Relaxed structures from a DFT study of an adlayer of (CH3)3CN on Si-terminated NbSi2(10-12)

They can include metastable forms and reference structures, such as a clean host or a free molecule. Learned potentials proposed many of the starting structures, and made any amorphous part.

A slab (C32H72N8Nb27Si60), relaxed in rev-vdW-DF2 with the first 45 atoms held:
199
Lattice="14.3393 0 0 -4.658 10.7008 0 0 0 27.5" pbc="T T F"
Si 10.837 1.617 6
Si 6.56 2.243 6.037
Si -0.275 5.184 6
Si 9.787 5.81 6.037
Si 2.952 8.751 6
Si -1.325 9.377 6.037
Si 13.782 0.504 6.487
Si 2.67 4.071 6.487
Si 5.897 7.638 6.487
Nb 8.364 0.541 6.881
Si 4.105 1.081 6.863
Nb 11.592 4.108 6.881
Si 7.332 4.648 6.863
Nb 0.479 7.674 6.881
Si 10.559 8.215 6.863
Nb 0.284 2.986 7.313
Nb 3.511 6.553 7.313
Nb 6.738 10.12 7.313
Nb 1.702 0.082 7.744
Nb 4.929 3.648 7.744
Nb 8.156 7.215 7.744
Si 9.119 3.031 7.763
Si -1.993 6.598 7.763
Si 1.234 10.165 7.763
Si 12.238 1.901 8.138
Si 1.126 5.468 8.138
Si 4.353 9.035 8.138
Si 6.803 2.023 8.588
Si 2.526 2.649 8.626
Si 10.03 5.59 8.588
Si 5.753 6.216 8.626
Si -1.082 9.157 8.588
Si 8.981 9.783 8.626
Si 9.748 0.911 9.076
Si -1.364 4.478 9.076
Si 1.863 8.045 9.076
Nb 4.331 0.947 9.47
Si 0.071 1.487 9.451
Nb 7.558 4.514 9.47
Si 3.298 5.054 9.451
Nb 10.785 8.081 9.47
Si 6.525 8.621 9.451
Nb 10.589 3.393 9.901
Nb -0.523 6.96 9.901
Nb 2.704 10.526 9.901
Si 5.066 3.412 10.324
Nb 0.893 4.076 10.296
Si 8.285 7.017 10.3
Nb 4.1 7.638 10.343
Si -2.808 10.576 10.325
Nb 12.027 0.478 10.371
Si 8.217 2.259 10.715
Si 11.482 5.862 10.682
Si 0.311 9.44 10.728
Si 1.783 6.584 11.009
Si 5.861 5.944 11.146
Si 12.85 3.095 11.239
Si 9.254 9.56 11.188
Si 2.704 2.424 11.273
Si 4.979 10.171 11.265
Si 9.054 4.899 11.539
Si -2.096 8.409 11.609
Si 5.738 1.261 11.677
Nb 3.535 4.931 12.048
Nb 0.275 1.363 12.079
Si 10.405 1.826 12.063
Nb 6.779 8.435 12.094
Si 2.447 9.092 12.119
Si -0.704 5.516 12.157
Nb 3.326 0.197 12.416
Nb 6.638 3.676 12.374
Nb 9.802 7.325 12.374
Nb 7.969 0.842 12.942
Si 1.187 3.836 12.865
Nb 11.262 4.473 12.941
Si 7.424 6.003 12.862
Nb -0.019 8.101 13.031
Si 4.321 7.824 13.075
Si 4.325 2.629 13.172
Si 7.702 10.643 13.213
Si 1.721 6.218 13.303
Si -3.675 9.748 13.258
Si 9.003 3.283 13.367
Si 12.354 2.258 13.504
Si -2.263 6.871 13.66
N 8.055 7.346 13.738
Si 5.498 0.123 13.823
N 3.341 6.629 14.056
N 9.316 10.581 14.102
N 7.832 2.59 14.423
N 4.43 1.506 14.574
H 1.215 1.642 14.716
H -0.295 2.516 14.651
N 12.048 3.471 14.705
N -1.157 7.651 14.768
Si 4.902 9.961 14.773
H 9.072 5.182 15.034
H 6.459 5.516 15.041
H 0.13 4.16 15.207
H 4.421 4.174 15.184
H 10.029 6.648 15.231
C 7.986 7.068 15.202
H 5.888 7.189 15.202
H 1.278 8.104 15.172
H 2.804 8.993 15.2
C 0.292 1.844 15.267
H 2.409 2.975 15.345
H 10.004 1.447 15.409
H 5.99 3.417 15.428
H 1.08 5.873 15.376
H -1.442 10.186 15.424
C 13.97 0.525 15.489
H -0.753 5.652 15.477
C 6.651 6.481 15.537
C 2.984 6.832 15.547
H 8.905 8.926 15.493
H 10.11 3.192 15.562
H 2.444 4.755 15.633
C 9.114 6.153 15.556
H 7.277 10.473 15.581
C 2.261 8.169 15.67
H 11.313 5.624 15.819
H 12.015 1.483 15.855
C 8.146 2.441 15.909
C 4.991 3.514 15.856
C -0.547 4.662 15.898
C 2.031 5.726 15.901
H -3.465 8.407 15.874
C 12.542 0.551 16.031
H 6.462 1.161 15.966
C 4.291 2.169 15.975
C 9.644 2.304 15.987
C 8.162 8.32 16.001
H 0.149 9.706 16.022
C 12.499 3.907 16.083
H 7.211 8.845 16.078
H 7.976 0.29 16.155
H 0.53 2.376 16.184
C 2.842 2.471 16.215
C -1.337 8.149 16.172
C -0.931 9.603 16.201
H -3.15 10.42 16.243
H 7.568 4.539 16.335
C 7.448 1.205 16.418
H 2.315 1.541 16.409
H 4.648 5.809 16.44
N 5.082 9.712 16.369
C 11.48 4.89 16.601
H 9.146 5.984 16.639
H 6.571 6.341 16.621
C 4.079 6.721 16.583
H 4.719 7.596 16.595
C -2.78 8.057 16.648
C -4.164 10.606 16.589
H 2.094 8.438 16.717
H 5.043 3.995 16.842
C 7.782 3.618 16.861
H 10.536 4.418 16.877
H -0.036 4.778 16.86
H -3.059 7.051 16.93
H 9.979 2.194 17.017
H 1.801 5.729 16.974
H 8.508 8.083 17.018
H 9.755 9.707 17.029
H 12.546 0.345 17.108
H 2.729 3.119 17.1
H 0.54 7.355 17.058
H 5.254 0.512 17.208
H -1.161 10.015 17.188
C 4.707 1.444 17.303
H -0.867 2.26 17.333
C 12.675 2.998 17.348
C -0.514 7.465 17.295
H 0.551 0.65 17.4
H 7.354 1.24 17.51
H 6.921 3.384 17.494
H 8.625 3.807 17.542
H 11.866 5.385 17.5
H -2.898 8.675 17.547
H -0.913 6.49 17.579
H 3.588 6.634 17.562
H 11.747 2.516 17.659
C 5.08 9.688 17.84
H 3.806 1.228 17.895
H 5.326 2.121 17.904
H 6.065 7.703 18.018
H 2.892 9.932 18.009
H 11.009 0.765 18.094
H -1.402 3.709 18.147
H -0.586 8.114 18.183
H 7.133 9.087 18.343
H 9.272 1.072 18.39
H 3.443 8.278 18.364
C 10.085 0.347 18.497
C 6.11 8.705 18.456
C 3.694 9.336 18.455
H 5.907 8.611 19.534
H 3.725 9.57 19.53
H 10.237 0.18 19.575

A slab (C32H72N8Nb27Si60), relaxed in rev-vdW-DF2 with the first 45 atoms held:
199
Lattice="14.3393 0 0 -4.658 10.7008 0 0 0 27.5" pbc="T T F"
Si 10.837 1.617 6
Si 6.56 2.243 6.037
Si -0.275 5.184 6
Si 9.787 5.81 6.037
Si 2.952 8.751 6
Si -1.325 9.377 6.037
Si 13.782 0.504 6.487
Si 2.67 4.071 6.487
Si 5.897 7.638 6.487
Nb 8.364 0.541 6.881
Si 4.105 1.081 6.863
Nb 11.592 4.108 6.881
Si 7.332 4.648 6.863
Nb 0.479 7.674 6.881
Si 10.559 8.215 6.863
Nb 0.284 2.986 7.313
Nb 3.511 6.553 7.313
Nb 6.738 10.12 7.313
Nb 1.702 0.082 7.744
Nb 4.929 3.648 7.744
Nb 8.156 7.215 7.744
Si 9.119 3.031 7.763
Si -1.993 6.598 7.763
Si 1.234 10.165 7.763
Si 12.238 1.901 8.138
Si 1.126 5.468 8.138
Si 4.353 9.035 8.138
Si 6.803 2.023 8.588
Si 2.526 2.649 8.626
Si 10.03 5.59 8.588
Si 5.753 6.216 8.626
Si -1.082 9.157 8.588
Si 8.981 9.783 8.626
Si 9.748 0.911 9.076
Si -1.364 4.478 9.076
Si 1.863 8.045 9.076
Nb 4.331 0.947 9.47
Si 0.071 1.487 9.451
Nb 7.558 4.514 9.47
Si 3.298 5.054 9.451
Nb 10.785 8.081 9.47
Si 6.525 8.621 9.451
Nb 10.589 3.393 9.901
Nb -0.523 6.96 9.901
Nb 2.704 10.526 9.901
Nb 0.882 4.061 10.28
Si 8.278 7.013 10.31
Nb 4.114 7.622 10.326
Si -2.807 10.588 10.305
Nb 12.033 0.481 10.378
Si 5.064 3.423 10.379
Si 8.204 2.283 10.723
Si 11.465 5.862 10.688
Si 0.314 9.437 10.685
Si 1.791 6.553 10.971
Si 12.85 3.099 11.249
Si 5.909 5.938 11.161
Si 9.264 9.569 11.209
Si 4.999 10.173 11.239
Si 2.767 2.457 11.299
Si 8.993 4.903 11.578
Si -2.115 8.426 11.607
Si 5.682 1.307 11.668
Nb 0.305 1.378 12.088
Si 10.432 1.839 12.073
Nb 3.546 4.948 12.066
Si -0.716 5.495 12.14
Nb 6.792 8.442 12.108
Si 2.462 9.038 12.074
Nb 3.326 0.167 12.355
Nb 9.775 7.337 12.4
Nb 6.597 3.639 12.522
Si 1.28 3.766 12.842
Nb 7.942 0.812 12.888
Nb 11.229 4.488 12.945
Si 7.374 5.982 12.993
Si 4.351 7.822 13.041
Nb -0.008 8.037 12.955
Si 7.758 10.691 13.244
Si 1.702 6.18 13.253
Si -3.64 9.783 13.273
Si 9.016 3.272 13.389
Si 12.414 2.314 13.55
Si 0.972 10.465 13.485
Si -2.287 6.895 13.668
N 8.029 7.4 13.751
N 3.335 6.627 13.978
N 14.077 0.022 14.117
N 7.735 2.504 14.272
Si 4.368 3.429 14.342
H 0.116 2.618 14.706
N -1.105 7.69 14.711
N 12.008 3.481 14.75
Si 4.804 10.154 14.823
H 2.832 8.972 15.045
H 1.573 1.708 15.072
H 9.167 5.421 15.055
H 6.25 5.83 15.057
H 1.265 8.157 15.108
H 0.978 5.977 15.155
C 7.94 7.225 15.232
H 0.046 4.217 15.297
C 0.554 1.934 15.427
C 2.931 6.826 15.448
H 9.982 6.918 15.439
H 5.879 7.533 15.364
H -1.316 10.32 15.379
C -0.23 0.646 15.534
H -0.848 5.716 15.5
H 8.901 9.075 15.454
H 9.828 3.121 15.632
H 2.266 4.767 15.568
C 9.078 6.345 15.645
C 6.577 6.727 15.6
C 2.268 8.192 15.563
H 7.397 10.646 15.577
H 7.732 4.626 15.7
C 1.893 5.782 15.74
C 7.761 2.516 15.774
H 11.181 5.644 15.754
H -3.343 8.557 15.814
H 5.897 1.459 15.921
H 12.138 1.641 15.857
N 3.99 3.402 15.915
H 0.29 9.83 15.939
C 12.661 0.712 16.05
C -0.647 4.74 15.95
C 8.129 8.511 15.966
H 7.187 9.056 16.005
H 7.328 0.401 16.073
H 9.645 1.433 16.123
H 6.161 3.939 16.112
C 12.406 3.975 16.117
C -1.225 8.256 16.099
C -0.786 9.707 16.125
C 9.214 2.432 16.227
C 6.914 1.383 16.328
C 7.237 3.847 16.263
H -3.059 10.5 16.348
H 0.642 2.434 16.392
H 4.557 5.755 16.361
N 4.933 9.871 16.404
C 3.982 6.667 16.522
C 11.347 4.946 16.571
H 4.605 7.551 16.597
C -2.662 8.166 16.574
H 2.16 8.508 16.603
C -4.095 10.649 16.644
H 9.025 6.105 16.716
H 6.542 6.507 16.674
H 10.41 4.455 16.832
H 1.563 5.87 16.775
H -2.927 7.14 16.787
H -0.163 4.887 16.922
H 2.805 1.282 17.044
H 8.44 8.308 17.001
H 9.814 9.725 17.013
H 12.63 0.505 17.127
H 0.629 7.482 17.082
H -0.995 10.09 17.126
H 4.564 1.168 17.293
H 9.299 2.73 17.28
C 3.774 3.178 17.349
H 1.609 3.64 17.3
H 7.465 3.995 17.329
C -0.437 7.581 17.259
H 6.863 1.461 17.426
H -0.925 2.423 17.434
C 12.559 3.097 17.401
H 0.567 0.651 17.492
H 11.692 5.486 17.462
H -0.849 6.609 17.534
H 3.456 6.558 17.481
H -2.785 8.729 17.508
C 3.653 1.679 17.605
H 11.648 2.545 17.647
C 2.481 3.802 17.936
C 4.942 9.804 17.866
H 5.936 7.828 18.005
H 2.763 10.028 18.027
H 10.808 0.92 18.079
H 5.17 4.744 18.072
H 2.589 4.876 18.126
H -0.557 8.238 18.135
H 5.805 3.084 18.203
H -1.624 3.827 18.211
C 4.904 3.698 18.273
H 3.324 8.351 18.287
H 7.009 9.218 18.297
C 5.994 8.828 18.445
C 3.562 9.406 18.449
C 9.921 0.463 18.527
H 9.077 1.156 18.451
H 3.492 1.478 18.678
H 2.288 3.322 18.907
H 4.542 3.636 19.31
H 5.827 8.731 19.528
H 3.581 9.573 19.538
H 10.124 0.297 19.596

A slab (Nb27Si60), relaxed in rev-vdW-DF2 with the first 45 atoms held:
87
Lattice="14.3393 0 0 -4.658 10.7008 0 0 0 27.5" pbc="T T F"
Si 10.837 1.617 6
Si 6.56 2.243 6.037
Si -0.275 5.184 6
Si 9.787 5.81 6.037
Si 2.952 8.751 6
Si -1.325 9.377 6.037
Si 13.782 0.504 6.487
Si 2.67 4.071 6.487
Si 5.897 7.638 6.487
Nb 8.364 0.541 6.881
Si 4.105 1.081 6.863
Nb 11.592 4.108 6.881
Si 7.332 4.648 6.863
Nb 0.479 7.674 6.881
Si 10.559 8.215 6.863
Nb 0.284 2.986 7.313
Nb 3.511 6.553 7.313
Nb 6.738 10.12 7.313
Nb 1.702 0.082 7.744
Nb 4.929 3.648 7.744
Nb 8.156 7.215 7.744
Si 9.119 3.031 7.763
Si -1.993 6.598 7.763
Si 1.234 10.165 7.763
Si 12.238 1.901 8.138
Si 1.126 5.468 8.138
Si 4.353 9.035 8.138
Si 6.803 2.023 8.588
Si 2.526 2.649 8.626
Si 10.03 5.59 8.588
Si 5.753 6.216 8.626
Si -1.082 9.157 8.588
Si 8.981 9.783 8.626
Si 9.748 0.911 9.076
Si -1.364 4.478 9.076
Si 1.863 8.045 9.076
Nb 4.331 0.947 9.47
Si 0.071 1.487 9.451
Nb 7.558 4.514 9.47
Si 3.298 5.054 9.451
Nb 10.785 8.081 9.47
Si 6.525 8.621 9.451
Nb 10.589 3.393 9.901
Nb -0.523 6.96 9.901
Nb 2.704 10.526 9.901
Nb 12.006 0.493 10.309
Si 5.085 3.425 10.323
Nb 0.894 4.061 10.309
Si 8.312 6.991 10.323
Nb 4.121 7.628 10.309
Si -2.8 10.559 10.323
Si 8.221 2.303 10.712
Si 11.448 5.871 10.712
Si 0.336 9.438 10.712
Si 12.835 3.069 11.181
Si 1.723 6.637 11.181
Si 4.95 10.202 11.18
Si 2.725 2.43 11.255
Si 5.952 5.997 11.257
Si 9.179 9.565 11.257
Si 5.708 1.326 11.71
Si 8.935 4.893 11.709
Si -2.177 8.46 11.709
Nb 0.309 1.383 12.036
Nb 3.536 4.95 12.035
Nb 6.764 8.518 12.036
Si 10.462 1.902 12.216
Si -0.65 5.469 12.215
Si 2.577 9.036 12.217
Nb 3.357 0.204 12.409
Nb 6.585 3.77 12.409
Nb 9.811 7.337 12.409
Si 12.265 0.23 12.944
Nb 7.967 0.887 12.866
Si 1.154 3.796 12.945
Nb 11.194 4.455 12.866
Si 4.381 7.364 12.944
Nb 0.081 8.022 12.866
Si 4.203 2.638 13.207
Si 7.432 6.204 13.207
Si -3.682 9.771 13.207
Si 12.818 2.609 13.577
Si 8.921 3.297 13.606
Si 1.702 6.173 13.576
Si -2.192 6.864 13.606
Si 4.933 9.742 13.576
Si 1.034 10.431 13.605
